Relaxed point defects in LaBiOSe2 (P4/nmm)

Each is one defect in a periodic cell, named by the atoms that it adds and removes. Nearby atoms may have rearranged, and its site needn't be the most stable one. Unless it was free, the lattice is the bulk crystal's, which may come from another functional.

Ca in place of one La atom (Bi32CaLa31O32Se64, charge -1), relaxed in r2SCAN+rVV10:
160
Lattice="-16.4913 0 0 0 -16.4913 0 -8.2456 -8.2456 14.6341" pbc="T T T"
O -9.276 -15.461 0.001
O -5.153 -15.46 0.002
O -11.332 -13.391 0.004
O -7.216 -13.397 0.004
O -3.099 -13.389 0.004
O -13.391 -11.333 0.004
O -9.275 -11.335 0.004
O -5.155 -11.335 0.004
O -1.04 -11.332 0.004
O -15.461 -9.277 0.001
O -11.335 -9.275 0.004
O -7.215 -9.274 0.002
O -3.095 -9.274 0.004
O -13.397 -7.216 0.003
O -9.275 -7.215 0.003
O -5.154 -7.215 0.003
O -1.032 -7.215 0.003
O -15.46 -5.153 0.001
O -11.335 -5.155 0.004
O -7.215 -5.154 0.003
O -3.095 -5.155 0.003
O -13.388 -3.099 0.004
O -9.274 -3.095 0.004
O -5.155 -3.095 0.004
O -1.039 -3.099 0.005
O -11.33 -1.04 0.004
O -7.215 -1.032 0.004
O -3.099 -1.039 0.004
Ca -15.461 -15.46 1.07
La -11.371 -15.461 1.202
La -7.215 -15.46 1.212
La -3.059 -15.46 1.202
La -15.461 -11.372 1.202
La -11.343 -11.342 1.215
La -7.215 -11.336 1.214
La -3.088 -11.341 1.216
La -15.46 -7.215 1.211
La -11.337 -7.215 1.214
La -7.214 -7.214 1.215
La -3.092 -7.214 1.214
La -15.458 -3.058 1.202
La -11.341 -3.088 1.216
La -7.214 -3.092 1.215
La -3.087 -3.088 1.216
Se -17.494 -17.496 2.728
Se -13.425 -17.491 2.727
Se -17.492 -13.426 2.728
Se -13.428 -13.429 2.727
Se -9.275 -17.518 2.752
Se -5.151 -17.517 2.752
Se -9.274 -13.395 2.752
Se -5.151 -13.396 2.751
Se -17.519 -9.274 2.752
Se -13.396 -9.274 2.752
Se -9.275 -9.273 2.751
Se -5.15 -9.274 2.751
Se -13.397 -5.15 2.752
Se -17.517 -5.149 2.751
Se -9.275 -5.15 2.751
Se -5.15 -5.15 2.751
Bi -17.517 -17.516 5.343
Bi -13.406 -17.518 5.343
Bi -17.518 -13.406 5.343
Bi -13.408 -13.407 5.341
Bi -9.28 -17.523 5.384
Bi -5.153 -17.523 5.383
Bi -9.28 -13.399 5.384
Bi -5.152 -13.399 5.383
Bi -17.524 -9.279 5.384
Bi -13.399 -9.279 5.383
Bi -9.278 -9.278 5.387
Bi -5.153 -9.277 5.386
Bi -17.523 -5.152 5.382
Bi -13.399 -5.151 5.383
Bi -9.277 -5.154 5.386
Bi -5.155 -5.154 5.387
Se -19.591 -19.59 5.82
Se -15.462 -19.587 5.826
Se -11.333 -19.589 5.824
Se -7.217 -19.585 5.822
Se -19.588 -15.461 5.826
Se -11.337 -15.462 5.825
Se -7.216 -15.461 5.828
Se -19.589 -11.334 5.823
Se -15.463 -11.336 5.827
Se -11.334 -11.334 5.821
Se -7.215 -11.337 5.823
Se -19.586 -7.215 5.822
Se -15.462 -7.215 5.828
Se -11.338 -7.214 5.822
Se -7.215 -7.217 5.814
Se -15.462 -15.462 5.861
Se -17.517 -17.519 8.817
Se -13.399 -17.519 8.816
Se -9.278 -17.517 8.809
Se -5.148 -17.517 8.81
Se -17.517 -13.4 8.816
Se -13.398 -13.4 8.817
Se -9.276 -13.402 8.81
Se -5.148 -13.402 8.808
Se -17.515 -9.279 8.808
Se -13.4 -9.277 8.809
Se -9.276 -9.278 8.807
Se -5.147 -9.279 8.805
Se -17.515 -5.15 8.81
Se -13.401 -5.149 8.808
Se -9.278 -5.148 8.805
Se -5.147 -5.149 8.806
Bi -7.213 -19.579 9.25
Bi -7.212 -11.34 9.25
Bi -19.578 -7.214 9.249
Bi -7.213 -7.214 9.242
Bi -19.577 -19.578 9.255
Bi -15.459 -19.576 9.254
Bi -11.341 -19.579 9.255
Bi -19.575 -15.46 9.253
Bi -15.459 -15.46 9.253
Bi -11.342 -15.459 9.254
Bi -7.213 -15.46 9.254
Bi -19.577 -11.341 9.255
Bi -15.458 -11.343 9.254
Bi -11.34 -11.341 9.254
Bi -15.459 -7.214 9.254
Bi -11.339 -7.213 9.25
Se -19.583 -19.584 11.884
Se -15.463 -19.588 11.887
Se -11.342 -19.585 11.885
Se -7.218 -19.578 11.875
Se -19.587 -15.463 11.886
Se -15.463 -15.464 11.889
Se -11.338 -15.464 11.887
Se -7.217 -15.464 11.886
Se -19.583 -11.343 11.885
Se -15.463 -11.34 11.887
Se -11.343 -11.343 11.884
Se -7.218 -11.349 11.876
Se -19.575 -7.219 11.875
Se -15.463 -7.218 11.886
Se -11.35 -7.22 11.876
Se -7.218 -7.22 11.865
La -21.663 -21.666 13.437
La -9.26 -21.663 13.44
La -17.529 -21.647 13.431
La -13.395 -21.646 13.432
La -21.647 -17.529 13.431
La -17.523 -17.523 13.426
La -13.399 -17.522 13.425
La -9.276 -17.528 13.431
La -21.646 -13.394 13.431
La -17.523 -13.399 13.426
La -13.399 -13.399 13.425
La -9.274 -13.393 13.431
La -21.662 -9.259 13.44
La -17.527 -9.276 13.43
La -13.394 -9.275 13.431
La -9.259 -9.259 13.44
O -21.611 -23.707 14.601
O -9.309 -23.706 14.602
O -23.705 -21.613 14.599
O -23.706 -9.31 14.6

Cd in place of one La atom (Bi16CdLa15O16Se32, charge +1), loosely relaxed in r2SCAN+rVV10:
80
Lattice="8.2456 8.2456 0 -8.2456 8.2456 0 0 0 14.6341" pbc="T T T"
O -0.911 5.057 0.022
O -3.099 7.248 0.005
O 5.126 7.205 0
O -1.024 9.288 0.028
O 1.042 11.354 -0.001
O -1.031 13.406 0.005
O 1.042 7.224 0.065
O 1.917 1.995 0.2
La 5.15 5.149 1.193
La -3.085 5.164 1.195
La -3.054 9.328 1.239
La 1.048 9.323 1.24
La 5.15 9.286 1.206
La 1.034 13.424 1.216
La 1.084 5.27 1.334
Cd 0.667 0.674 1.542
Se -0.83 2.988 2.616
Se -5.242 7.374 2.663
Se -1.018 11.368 2.742
Se 3.144 11.383 2.736
Se 3.142 3.151 2.764
Se -1.034 7.227 2.753
Se 7.179 7.201 2.775
Se 3.119 7.253 2.76
Bi -0.926 3.097 5.263
Bi -5.115 7.272 5.296
Bi -0.982 7.247 5.412
Bi 3.144 7.251 5.408
Bi -5.064 11.396 5.36
Bi -0.991 11.369 5.384
Bi 3.151 11.374 5.373
Bi -0.961 15.512 5.449
Se -3.2 5.19 5.734
Se 0.922 5.175 5.817
Se -3.187 9.299 5.817
Se 0.921 9.307 5.809
Se 5.059 9.308 5.796
Se 0.931 13.429 5.797
Se 0.929 1.071 5.87
Se 5.079 5.22 5.878
Se -1.156 3.108 8.76
Se -5.27 7.233 8.794
Se -1.149 7.222 8.803
Se 2.964 7.215 8.833
Se 7.105 7.235 8.807
Se -1.146 11.348 8.811
Se 2.975 11.345 8.797
Se 2.985 3.109 8.894
Bi -3.067 5.16 9.233
Bi -3.053 9.274 9.242
Bi 5.172 9.292 9.216
Bi -3.052 13.413 9.222
Bi 1.069 13.413 9.226
Bi 1.053 5.136 9.29
Bi -7.184 9.286 9.274
Bi 1.054 9.277 9.257
Se 1.041 1.082 11.906
Se 1.012 5.116 11.948
Se -3.076 5.156 11.881
Se 5.219 5.222 11.873
Se -3.042 9.248 11.888
Se 1.026 9.254 11.899
Se 5.137 9.276 11.861
Se 1.034 13.408 11.864
La -4.992 11.405 13.205
La -1.144 3.035 13.365
La -5.213 7.177 13.403
La 3.086 7.226 13.427
La 7.24 7.242 13.433
La 3.074 11.346 13.399
La -0.995 11.356 13.412
La -1.015 7.213 13.464
O -5.141 9.398 14.506
O -3.103 3.126 14.598
O 3.002 5.086 14.614
O -5.131 5.159 14.623
O 3.093 9.288 14.63
O 7.133 9.328 14.569
O -3.075 11.355 14.588
O 1.044 15.408 14.594

Cd in place of one La atom (Bi32CdLa31O32Se64, charge -1), relaxed in r2SCAN+rVV10:
160
Lattice="-16.4913 0 0 0 -16.4913 0 -8.2456 -8.2456 14.6341" pbc="T T T"
O -9.277 -15.461 0.003
O -5.154 -15.46 0.002
O -11.331 -13.388 0.005
O -7.216 -13.397 0.006
O -3.101 -13.388 0.003
O -13.389 -11.329 0.004
O -9.275 -11.335 0.006
O -5.156 -11.335 0.006
O -1.042 -11.329 0.003
O -15.462 -9.275 0.001
O -11.336 -9.274 0.006
O -7.216 -9.275 0.005
O -3.096 -9.274 0.006
O -13.398 -7.215 0.006
O -9.276 -7.215 0.005
O -5.155 -7.215 0.005
O -1.033 -7.214 0.006
O -15.462 -5.153 0.002
O -11.335 -5.155 0.006
O -7.216 -5.154 0.005
O -3.096 -5.155 0.006
O -13.389 -3.101 0.004
O -9.275 -3.095 0.006
O -5.155 -3.094 0.006
O -1.043 -3.1 0.004
O -11.331 -1.041 0.004
O -7.216 -1.032 0.006
O -3.1 -1.04 0.004
Cd -15.463 -15.457 1.003
La -11.37 -15.46 1.206
La -7.215 -15.459 1.212
La -3.061 -15.46 1.205
La -15.461 -11.367 1.204
La -11.344 -11.342 1.218
La -7.215 -11.336 1.218
La -3.087 -11.342 1.217
La -15.461 -7.214 1.212
La -11.337 -7.214 1.218
La -7.215 -7.214 1.217
La -3.093 -7.214 1.217
La -15.461 -3.06 1.206
La -11.343 -3.086 1.218
La -7.215 -3.092 1.218
La -3.088 -3.086 1.218
Se -17.467 -17.467 2.712
Se -13.461 -17.46 2.708
Se -17.46 -13.459 2.708
Se -13.461 -13.46 2.708
Se -9.28 -17.518 2.754
Se -5.148 -17.516 2.753
Se -9.278 -13.397 2.754
Se -5.147 -13.398 2.753
Se -17.519 -9.278 2.753
Se -13.398 -9.276 2.754
Se -9.275 -9.273 2.752
Se -5.151 -9.274 2.751
Se -9.275 -5.151 2.751
Se -5.152 -5.151 2.753
Se -17.519 -5.147 2.754
Se -13.398 -5.146 2.754
Bi -17.515 -17.512 5.326
Bi -13.413 -17.514 5.322
Bi -17.515 -13.41 5.322
Bi -13.416 -13.413 5.321
Bi -9.286 -17.523 5.386
Bi -5.152 -17.523 5.386
Bi -9.285 -13.4 5.387
Bi -5.151 -13.399 5.386
Bi -17.526 -9.283 5.385
Bi -13.402 -9.282 5.387
Bi -9.282 -9.28 5.389
Bi -5.155 -9.279 5.386
Bi -9.282 -5.153 5.386
Bi -5.156 -5.154 5.389
Bi -17.526 -5.15 5.387
Bi -13.402 -5.149 5.387
Se -19.593 -19.59 5.816
Se -15.464 -19.584 5.821
Se -11.337 -19.588 5.818
Se -7.221 -19.584 5.821
Se -19.587 -15.461 5.821
Se -11.343 -15.462 5.82
Se -7.219 -15.461 5.827
Se -19.591 -11.335 5.816
Se -15.465 -11.339 5.82
Se -11.339 -11.335 5.813
Se -7.217 -11.339 5.823
Se -19.588 -7.218 5.825
Se -15.465 -7.216 5.827
Se -11.342 -7.214 5.822
Se -7.22 -7.217 5.814
Se -15.465 -15.463 5.884
Se -17.518 -17.518 8.814
Se -13.4 -17.519 8.812
Se -9.28 -17.516 8.809
Se -5.149 -17.516 8.81
Se -17.519 -13.4 8.812
Se -13.4 -13.4 8.812
Se -9.277 -13.401 8.809
Se -5.15 -13.403 8.808
Se -17.517 -9.279 8.808
Se -13.401 -9.277 8.81
Se -9.279 -9.278 8.809
Se -5.148 -9.28 8.808
Se -17.517 -5.149 8.81
Se -13.403 -5.148 8.809
Se -9.28 -5.148 8.808
Se -5.148 -5.148 8.807
Bi -7.215 -19.579 9.249
Bi -7.214 -11.34 9.249
Bi -19.58 -7.214 9.25
Bi -11.34 -7.213 9.25
Bi -7.214 -7.213 9.244
Bi -19.578 -19.577 9.252
Bi -15.46 -19.573 9.254
Bi -11.343 -19.577 9.253
Bi -19.573 -15.459 9.253
Bi -15.459 -15.459 9.257
Bi -11.347 -15.459 9.254
Bi -7.215 -15.46 9.255
Bi -19.578 -11.342 9.253
Bi -15.46 -11.346 9.254
Bi -11.342 -11.342 9.252
Bi -15.461 -7.214 9.255
Se -19.582 -19.582 11.882
Se -15.463 -19.587 11.887
Se -11.345 -19.581 11.884
Se -7.218 -19.578 11.876
Se -19.586 -15.463 11.886
Se -15.463 -15.463 11.893
Se -11.34 -15.463 11.887
Se -7.218 -15.463 11.887
Se -19.582 -11.344 11.883
Se -15.463 -11.341 11.887
Se -11.345 -11.345 11.882
Se -7.219 -11.349 11.876
Se -19.578 -7.218 11.877
Se -15.464 -7.218 11.887
Se -11.349 -7.22 11.877
Se -7.218 -7.219 11.866
La -21.658 -21.657 13.434
La -9.265 -21.656 13.433
La -17.528 -21.646 13.432
La -13.396 -21.646 13.432
La -21.646 -17.526 13.431
La -17.523 -17.523 13.429
La -13.4 -17.522 13.429
La -9.277 -17.525 13.431
La -21.647 -13.395 13.432
La -17.523 -13.399 13.429
La -13.399 -13.399 13.429
La -9.276 -13.395 13.432
La -21.658 -9.265 13.435
La -17.527 -9.276 13.432
La -13.396 -9.275 13.432
La -9.264 -9.265 13.434
O -21.597 -23.706 14.589
O -9.324 -23.705 14.589
O -23.706 -21.591 14.585
O -23.707 -9.329 14.586

Br in place of one Se atom (Bi32BrLa32O32Se63, charge +1), relaxed in r2SCAN+rVV10:
160
Lattice="-16.4913 0 0 0 -16.4913 0 -8.2456 -8.2456 14.6341" pbc="T T T"
O -13.399 -15.462 0
O -9.277 -15.462 -0.001
O -5.154 -15.462 -0.001
O -1.032 -15.462 0
O -15.461 -13.399 0
O -11.339 -13.4 0.001
O -3.093 -13.399 0
O -13.399 -11.339 0
O -1.031 -11.338 0
O -13.399 -3.094 -0.001
O -1.031 -3.093 0.001
O -15.461 -1.032 0
O -11.338 -1.032 -0.001
O -3.093 -1.031 0.001
La -15.461 -15.461 1.203
La -11.337 -15.462 1.211
La -7.215 -15.461 1.211
La -3.094 -15.461 1.212
La -15.461 -11.336 1.211
La -11.342 -11.342 1.212
La -7.216 -11.339 1.204
La -3.089 -11.342 1.212
La -15.461 -7.215 1.21
La -11.339 -7.216 1.204
La -7.215 -7.215 1.191
La -3.091 -7.215 1.206
La -15.46 -3.094 1.211
La -11.342 -3.089 1.212
La -7.215 -3.091 1.206
La -3.088 -3.088 1.214
Se -5.151 -17.523 2.749
Se -9.276 -13.395 2.748
Se -13.395 -9.275 2.747
Se -9.271 -9.27 2.733
Se -5.156 -9.27 2.732
Se -17.523 -5.151 2.749
Se -13.394 -5.152 2.749
Se -9.271 -5.156 2.73
Se -5.156 -5.155 2.732
Se -17.514 -17.514 2.764
Se -13.401 -17.517 2.757
Se -9.276 -17.523 2.75
Se -17.517 -13.4 2.758
Se -13.403 -13.403 2.763
Se -5.152 -13.394 2.75
Se -17.523 -9.274 2.75
Bi -17.579 -17.576 5.392
Bi -13.352 -17.574 5.383
Bi -9.271 -17.519 5.38
Bi -5.167 -17.518 5.378
Bi -9.27 -13.403 5.377
Bi -5.166 -13.403 5.38
Bi -17.578 -13.347 5.384
Bi -13.351 -13.347 5.391
Bi -17.522 -9.267 5.38
Bi -13.407 -9.266 5.377
Bi -9.269 -9.265 5.36
Bi -5.168 -9.266 5.358
Bi -17.522 -5.164 5.377
Bi -13.407 -5.163 5.379
Bi -9.269 -5.165 5.356
Bi -5.17 -5.166 5.36
Se -19.603 -19.596 5.826
Se -15.468 -19.585 5.827
Se -11.334 -19.595 5.824
Se -7.224 -19.59 5.819
Se -19.592 -15.46 5.827
Se -15.47 -15.461 5.824
Se -11.344 -15.462 5.827
Se -7.223 -15.46 5.828
Se -19.603 -11.326 5.827
Se -15.469 -11.337 5.827
Se -11.336 -11.327 5.826
Se -7.223 -11.332 5.82
Se -19.598 -7.216 5.82
Se -15.469 -7.215 5.829
Se -11.34 -7.215 5.82
Se -7.223 -7.216 5.83
Bi -15.459 -15.458 8.715
Se -17.514 -17.512 8.825
Se -13.407 -17.512 8.796
Se -9.278 -17.519 8.808
Se -5.152 -17.52 8.809
Se -17.517 -13.401 8.801
Se -13.41 -13.404 8.826
Se -9.28 -13.397 8.811
Se -5.151 -13.397 8.808
Se -17.522 -9.274 8.808
Se -13.398 -9.276 8.809
Se -9.275 -9.274 8.797
Se -5.157 -9.271 8.805
Se -9.275 -5.151 8.804
Se -5.155 -5.152 8.796
Se -17.522 -5.149 8.809
Se -13.399 -5.149 8.808
Bi -19.607 -19.606 9.242
Bi -11.315 -19.605 9.244
Bi -19.605 -11.314 9.244
Bi -11.311 -11.309 9.243
Bi -15.461 -19.582 9.252
Bi -7.213 -19.571 9.251
Bi -19.582 -15.459 9.252
Bi -11.339 -15.458 9.253
Bi -7.215 -15.459 9.254
Bi -15.461 -11.335 9.253
Bi -7.215 -11.347 9.252
Bi -19.574 -7.211 9.252
Bi -15.46 -7.213 9.255
Bi -11.348 -7.214 9.252
Bi -7.213 -7.213 9.27
Br -15.459 -15.461 11.767
Se -19.589 -19.59 11.872
Se -15.462 -19.572 11.883
Se -11.338 -19.59 11.873
Se -7.218 -19.588 11.88
Se -19.57 -15.463 11.883
Se -11.358 -15.465 11.883
Se -7.218 -15.463 11.884
Se -15.465 -11.358 11.883
Se -19.588 -11.339 11.873
Se -11.337 -11.337 11.874
Se -7.218 -11.339 11.882
Se -19.588 -7.218 11.881
Se -15.463 -7.219 11.885
Se -11.338 -7.218 11.881
Se -7.218 -7.218 11.891
La -21.645 -21.645 13.422
La -17.525 -21.65 13.421
La -13.4 -21.65 13.42
La -9.278 -21.645 13.423
La -21.648 -17.525 13.419
La -17.536 -17.536 13.424
La -13.387 -17.536 13.426
La -9.275 -17.524 13.42
La -21.648 -13.4 13.419
La -17.535 -13.388 13.425
La -13.386 -13.387 13.425
La -9.275 -13.399 13.42
La -21.645 -9.279 13.422
La -17.523 -9.276 13.42
La -13.399 -9.275 13.42
La -9.278 -9.278 13.423
O -15.462 -21.644 14.631
O -17.526 -19.583 14.63
O -13.397 -19.583 14.631
O -23.707 -17.522 14.632
O -19.582 -17.526 14.629
O -15.462 -17.52 14.607
O -11.341 -17.525 14.631
O -21.644 -15.462 14.63
O -17.52 -15.462 14.607
O -13.402 -15.461 14.608
O -9.278 -15.461 14.631
O -23.707 -13.4 14.632
O -19.582 -13.397 14.63
O -15.461 -13.402 14.608
O -11.34 -13.396 14.632
O -17.525 -11.341 14.631
O -13.396 -11.34 14.632
O -15.461 -9.279 14.632

Br in place of one Se atom (Bi16BrLa16O16Se31, charge +1), relaxed in HSE06:
80
Lattice="8.2456 8.2456 0 -8.2456 8.2456 0 0 0 14.6341" pbc="T T T"
O -3.091 3.092 0.007
O -1.034 5.148 0.008
O 3.096 5.148 0.008
O -5.15 5.152 0.007
O -3.093 7.207 0.006
O 1.031 7.209 0.003
O 5.155 7.208 0.007
O -1.032 9.272 0.003
O 3.093 9.273 0.004
O -3.092 11.338 0.007
O 1.031 11.335 0.003
O -1.034 13.397 0.008
La -3.092 5.149 1.215
La 1.031 5.154 1.206
La -7.215 9.272 1.18
La -3.088 9.272 1.205
La 1.031 9.272 1.207
La 5.15 9.272 1.206
La -3.092 13.395 1.216
La 1.031 13.391 1.206
Se -1.021 3.074 2.766
Se -5.164 7.223 2.766
Se -1.032 7.209 2.769
Se 3.091 7.209 2.769
Se -5.165 11.32 2.765
Se -1.032 11.334 2.769
Se 3.09 11.334 2.768
Se -1.019 15.47 2.766
Bi -1.084 3.124 5.373
Bi -5.112 7.167 5.372
Bi -1.024 7.218 5.38
Bi 3.069 7.217 5.381
Bi 7.163 7.174 5.373
Bi -1.024 11.325 5.381
Bi 3.07 11.325 5.38
Bi -5.112 11.376 5.371
Se 1.044 5.142 5.79
Se -3.08 5.15 5.808
Se -3.083 9.271 5.791
Se 1.043 9.273 5.8
Se 5.171 9.271 5.791
Se -3.08 13.394 5.808
Se 1.044 13.4 5.791
Se -7.2 9.273 5.863
Bi -7.189 9.275 8.742
Se -1.051 3.081 8.849
Se 3.053 3.08 8.843
Se -5.193 7.225 8.843
Se -1.058 7.211 8.859
Se 3.064 7.211 8.858
Se 7.194 7.222 8.851
Se -1.059 11.339 8.858
Se 3.064 11.338 8.859
Bi -3.068 5.147 9.246
Bi -3.067 13.402 9.247
Bi 1.045 5.16 9.271
Bi -3.061 9.274 9.269
Bi 1.05 9.274 9.274
Bi 5.157 9.274 9.271
Bi 1.045 13.389 9.27
Br -7.215 9.272 11.763
Se -3.09 5.149 11.859
Se 1.034 5.131 11.884
Se -3.107 9.273 11.881
Se 1.035 9.271 11.886
Se 5.173 9.273 11.884
Se -3.09 13.395 11.859
Se 1.033 13.414 11.883
La -1.045 3.103 13.447
La -5.138 7.196 13.446
La -1.029 7.212 13.435
La 3.091 7.212 13.436
La -5.14 11.348 13.446
La -1.028 11.333 13.435
La 3.091 11.332 13.435
La -1.045 15.441 13.446
O 1.032 3.087 14.619
O -5.153 9.272 14.619
O 7.215 9.272 14.62
O 1.031 15.457 14.62

Br in place of one Se atom (Bi16BrLa16O16Se31, atomic moments summing to 0.7 μB), relaxed in HSE06:
80
Lattice="8.2456 8.2456 0 -8.2456 8.2456 0 0 0 14.6341" pbc="T T T"
O -3.085 3.091 0.003
O -5.142 5.15 0.005
O -1.026 5.148 0.007
O 3.103 5.148 0.005
O -3.085 7.207 0.003
O 5.161 7.206 0.002
O -1.024 9.272 -0.001
O 3.102 9.272 -0.001
O -3.086 11.337 0.003
O -1.026 13.395 0.006
La -3.085 5.148 1.211
La 1.037 5.149 1.204
La -7.21 9.271 1.184
La -3.085 9.271 1.2
La 1.038 9.271 1.198
La 5.159 9.271 1.204
La -3.086 13.395 1.211
La 1.037 13.394 1.203
Se -1.021 3.07 2.763
Se -5.16 7.22 2.754
Se -1.033 7.208 2.759
Se 3.09 7.208 2.76
Se 7.223 7.225 2.762
Se -5.16 11.32 2.754
Se -1.032 11.334 2.759
Se 3.09 11.333 2.759
Bi -1.1 3.116 5.385
Bi 3.108 3.126 5.374
Bi -5.137 7.168 5.374
Bi -1.05 7.217 5.376
Bi 3.048 7.218 5.38
Bi 7.144 7.179 5.384
Bi -1.05 11.322 5.376
Bi 3.047 11.322 5.379
Se -3.088 5.155 5.803
Se 1.034 5.193 5.787
Se -7.21 9.272 5.843
Se -3.139 9.272 5.795
Se 1.04 9.271 5.797
Se 5.208 9.272 5.799
Se -3.088 13.388 5.8
Se 1.035 13.351 5.787
Bi -7.135 9.266 8.688
Se -1.107 3.104 8.82
Se 2.956 3.121 8.774
Se -5.287 7.165 8.771
Se -1.162 7.235 8.832
Se 3.014 7.23 8.84
Se 7.135 7.183 8.815
Se -1.164 11.301 8.831
Se 3.014 11.305 8.834
Bi -3.013 5.157 9.243
Bi 5.245 9.268 9.247
Bi -3.015 13.378 9.241
Bi 1.087 13.367 9.249
Bi 1.086 5.168 9.251
Bi -3.057 9.268 9.251
Bi 1.12 9.269 9.257
Br -7.206 9.27 11.787
Se 1.056 5.123 11.879
Se -3.066 5.155 11.872
Se -3.096 9.27 11.882
Se 1.061 9.272 11.883
Se 5.202 9.271 11.877
Se -3.068 13.389 11.87
Se 1.059 13.417 11.878
La -1.037 3.1 13.44
La -5.132 7.196 13.441
La -1.022 7.209 13.428
La 3.1 7.21 13.428
La -5.133 11.346 13.44
La -1.023 11.334 13.427
La 3.101 11.333 13.427
La -1.037 15.443 13.44
O -1.025 1.025 14.622
O 1.037 3.088 14.62
O -7.208 7.209 14.62
O 1.038 7.208 14.632
O -5.147 9.272 14.619
O 1.038 11.335 14.631

Cl in place of one O atom (Bi32ClLa32O31Se64, charge +1), relaxed in r2SCAN+rVV10:
160
Lattice="-16.4913 0 0 0 -16.4913 0 -8.2456 -8.2456 14.6341" pbc="T T T"
Cl -13.399 -15.463 0.001
O -9.249 -15.461 0.043
O -1.059 -15.458 0.042
O -11.326 -13.39 0.005
O -9.273 -11.334 0.002
O -1.034 -11.335 0.001
O -15.462 -9.272 0.005
O -11.339 -9.272 0.004
O -7.212 -9.273 0.002
O -3.097 -9.273 0
O -13.4 -7.215 0.016
O -9.273 -7.215 0.009
O -5.154 -7.216 0.001
O -1.035 -7.216 0.008
O -15.461 -5.158 0.002
O -11.338 -5.158 0.002
O -7.212 -5.158 0.001
O -3.097 -5.158 -0.001
O -9.272 -3.097 0
O -1.035 -3.097 0
O -15.471 -1.041 0
O -11.328 -1.043 -0.001
La -7.167 -15.461 1.22
La -3.142 -15.459 1.217
La -15.471 -11.344 1.212
La -11.327 -11.345 1.211
La -7.206 -11.334 1.209
La -3.101 -11.334 1.207
La -15.47 -7.214 1.228
La -11.329 -7.214 1.229
La -7.21 -7.215 1.221
La -3.098 -7.215 1.218
La -15.471 -3.086 1.208
La -11.327 -3.086 1.209
La -7.207 -3.096 1.208
La -3.102 -3.097 1.207
La -15.724 -15.46 1.39
La -11.075 -15.459 1.392
Se -13.399 -17.497 2.737
Se -13.398 -13.423 2.737
Se -13.398 -9.28 2.749
Se -17.523 -5.149 2.749
Se -13.398 -5.144 2.747
Se -17.581 -17.558 2.784
Se -9.218 -17.558 2.786
Se -5.152 -17.531 2.757
Se -17.582 -13.364 2.784
Se -9.215 -13.363 2.789
Se -5.153 -13.386 2.757
Se -17.523 -9.28 2.75
Se -9.274 -9.28 2.751
Se -5.151 -9.278 2.76
Se -9.273 -5.15 2.752
Se -5.152 -5.15 2.76
Bi -17.531 -17.529 5.432
Bi -13.402 -17.537 5.364
Bi -9.274 -17.527 5.432
Bi -5.157 -17.53 5.391
Bi -17.53 -13.396 5.431
Bi -13.403 -13.386 5.364
Bi -9.272 -13.393 5.436
Bi -5.157 -13.393 5.39
Bi -17.522 -9.277 5.38
Bi -13.402 -9.276 5.376
Bi -9.281 -9.279 5.381
Bi -5.155 -9.264 5.388
Bi -17.522 -5.152 5.379
Bi -13.402 -5.154 5.375
Bi -9.282 -5.153 5.382
Bi -5.157 -5.167 5.389
Se -19.592 -19.588 5.836
Se -15.466 -19.585 5.827
Se -11.344 -19.584 5.822
Se -7.216 -19.587 5.838
Se -19.593 -15.462 5.834
Se -15.47 -15.463 5.788
Se -11.338 -15.459 5.79
Se -7.216 -15.461 5.834
Se -19.593 -11.336 5.835
Se -15.466 -11.337 5.821
Se -11.342 -11.337 5.826
Se -7.216 -11.334 5.832
Se -19.591 -7.215 5.829
Se -15.465 -7.214 5.821
Se -11.343 -7.215 5.821
Se -7.216 -7.215 5.828
Se -17.513 -17.518 8.799
Se -13.395 -17.52 8.807
Se -9.276 -17.517 8.798
Se -5.149 -17.517 8.8
Se -17.514 -13.403 8.795
Se -13.395 -13.401 8.806
Se -9.275 -13.403 8.8
Se -5.148 -13.403 8.799
Se -17.518 -9.277 8.811
Se -13.395 -9.277 8.815
Se -9.274 -9.277 8.807
Se -5.15 -9.279 8.844
Se -17.516 -5.153 8.807
Se -13.397 -5.154 8.813
Se -9.273 -5.154 8.815
Se -5.149 -5.149 8.846
Bi -19.575 -19.578 9.205
Bi -7.217 -19.578 9.202
Bi -19.573 -15.46 9.244
Bi -15.445 -15.46 9.245
Bi -11.349 -15.461 9.246
Bi -7.219 -15.46 9.244
Bi -19.577 -11.343 9.201
Bi -7.218 -11.344 9.199
Bi -15.461 -19.586 9.256
Bi -11.335 -19.587 9.254
Bi -15.46 -11.335 9.253
Bi -11.333 -11.335 9.255
Bi -19.567 -7.214 9.271
Bi -15.459 -7.216 9.259
Bi -11.337 -7.215 9.259
Bi -7.227 -7.215 9.272
Se -7.249 -19.524 11.849
Se -19.546 -11.399 11.848
Se -7.252 -11.401 11.846
Se -15.467 -19.584 11.886
Se -11.335 -19.582 11.884
Se -19.549 -19.528 11.852
Se -19.577 -15.464 11.878
Se -15.465 -15.463 11.874
Se -11.339 -15.464 11.875
Se -7.227 -15.463 11.878
Se -15.467 -11.343 11.884
Se -11.335 -11.342 11.885
Se -19.611 -7.218 11.898
Se -15.47 -7.217 11.887
Se -11.335 -7.216 11.887
Se -7.193 -7.218 11.899
La -21.651 -21.383 13.248
La -21.644 -9.54 13.243
La -17.53 -21.635 13.427
La -13.401 -21.636 13.407
La -9.271 -21.634 13.424
La -21.646 -17.474 13.42
La -17.519 -17.514 13.428
La -13.4 -17.517 13.416
La -9.28 -17.514 13.427
La -21.645 -13.449 13.415
La -17.519 -13.409 13.427
La -13.401 -13.405 13.416
La -9.281 -13.409 13.426
La -17.529 -9.287 13.425
La -13.401 -9.286 13.407
La -9.272 -9.287 13.429
O -13.401 -23.706 14.62
O -23.713 -21.633 14.631
O -15.457 -21.645 14.633
O -11.343 -21.644 14.63
O -21.646 -19.555 14.596
O -13.4 -19.581 14.626
O -21.644 -11.367 14.592
O -13.4 -11.341 14.626
O -15.457 -9.276 14.632
O -11.345 -9.276 14.633
